Relaxed structures: Au(001) on TeO2(101) (paratellurite structure)

The metal film is strained to fit the substrate, and the learned potential PET-MAD placed it. DFT then relaxed the substrate's upper half and the film's two nearest planes, with the rest of the film rigid.

The substrate's slab alone (48 O and 24 Te atoms), relaxed in r2SCAN+rVV10:
72
Lattice="-9.0077 0 0 0 -9.5752 0 0 0 30.4254" pbc="T T F"
O -5.053 -8.703 5.5
O -5.053 -3.915 5.5
Te -6.805 -9.536 5.586
Te -6.805 -4.748 5.586
O -8.861 -5.513 5.708
O -8.861 -0.725 5.708
O -2.329 -8.874 5.995
O -2.329 -4.086 5.995
Te -3.59 -7.512 6.303
Te -3.59 -2.725 6.303
O -7.541 -8.177 6.652
O -7.541 -3.389 6.652
O -6.134 -5.863 7.035
O -6.134 -1.076 7.035
Te -0.887 -4.992 7.188
Te -0.887 -0.204 7.188
O -2.133 -6.391 7.422
O -2.133 -1.604 7.422
O -4.24 -7.904 8.042
O -4.24 -3.116 8.042
Te -6.954 -7.071 8.329
O -8.699 -6.436 8.345
Te -6.954 -2.284 8.329
O -8.699 -1.649 8.345
Te -3.885 -9.473 9.475
Te -3.885 -4.686 9.475
O -2.103 -8.919 9.65
O -6.538 -5.468 9.624
O -2.103 -4.131 9.65
O -6.538 -0.681 9.624
O -8.51 -8.469 10.205
O -8.51 -3.682 10.205
Te -0.969 -7.296 10.493
Te -0.969 -2.509 10.493
O -4.771 -8.334 10.691
O -4.771 -3.546 10.691
O -3.421 -5.917 11.153
O -3.421 -1.129 11.153
Te -7.202 -4.918 11.335
Te -7.202 -0.131 11.335
O -8.684 -6.075 11.61
O -8.684 -1.288 11.61
O -1.656 -7.864 12.178
O -6.092 -6.536 12.158
O -1.656 -3.077 12.178
O -6.092 -1.749 12.158
Te -4.302 -7.085 12.337
Te -4.302 -2.297 12.337
Te -1.244 -9.464 13.474
O -8.506 -8.832 13.464
Te -1.244 -4.676 13.474
O -8.506 -4.045 13.464
O -3.966 -5.528 13.782
O -3.966 -0.74 13.782
O -6.07 -8.793 14.394
O -6.07 -4.006 14.394
Te -7.313 -7.392 14.627
Te -7.313 -2.604 14.627
O -2.067 -8.257 14.767
O -2.067 -3.469 14.767
O -0.668 -5.787 15.152
O -0.668 -0.999 15.152
Te -4.615 -5.128 15.517
Te -4.615 -0.341 15.517
O -5.88 -6.486 15.829
O -5.88 -1.698 15.829
O -8.351 -7.911 16.101
O -8.351 -3.123 16.101
Te -1.4 -7.146 16.22
Te -1.4 -2.358 16.22
O -3.154 -6.318 16.32
O -3.154 -1.53 16.32

The strained film alone (40 Au atoms), relaxed in r2SCAN+rVV10:
40
Lattice="-9.0077 0 0 0 -9.5752 0 0 0 30.4254" pbc="T T F"
Au -8.369 -8.858 18.614
Au -5.667 -7.9 18.614
Au -2.965 -6.943 18.614
Au -0.262 -5.985 18.614
Au -6.568 -5.028 18.614
Au -3.865 -4.07 18.614
Au -1.163 -3.113 18.614
Au -7.468 -2.155 18.614
Au -4.766 -1.198 18.614
Au -2.064 -0.24 18.614
Au -3.864 -8.856 20.588
Au -1.161 -7.898 20.588
Au -7.467 -6.941 20.588
Au -4.764 -5.983 20.588
Au -2.062 -5.026 20.588
Au -8.367 -4.068 20.588
Au -5.665 -3.111 20.588
Au -2.963 -2.153 20.588
Au -0.261 -1.196 20.588
Au -6.566 -0.238 20.588
Au -8.362 -8.85 22.591
Au -5.66 -7.893 22.591
Au -2.957 -6.935 22.591
Au -0.255 -5.978 22.591
Au -6.56 -5.02 22.591
Au -3.858 -4.063 22.591
Au -1.156 -3.105 22.591
Au -7.461 -2.148 22.591
Au -4.759 -1.19 22.591
Au -2.057 -0.233 22.591
Au -3.858 -8.85 24.641
Au -1.156 -7.893 24.641
Au -7.461 -6.935 24.641
Au -4.759 -5.978 24.641
Au -2.057 -5.02 24.641
Au -8.362 -4.063 24.641
Au -5.66 -3.105 24.641
Au -2.957 -2.148 24.641
Au -0.255 -1.19 24.641
Au -6.561 -0.232 24.641
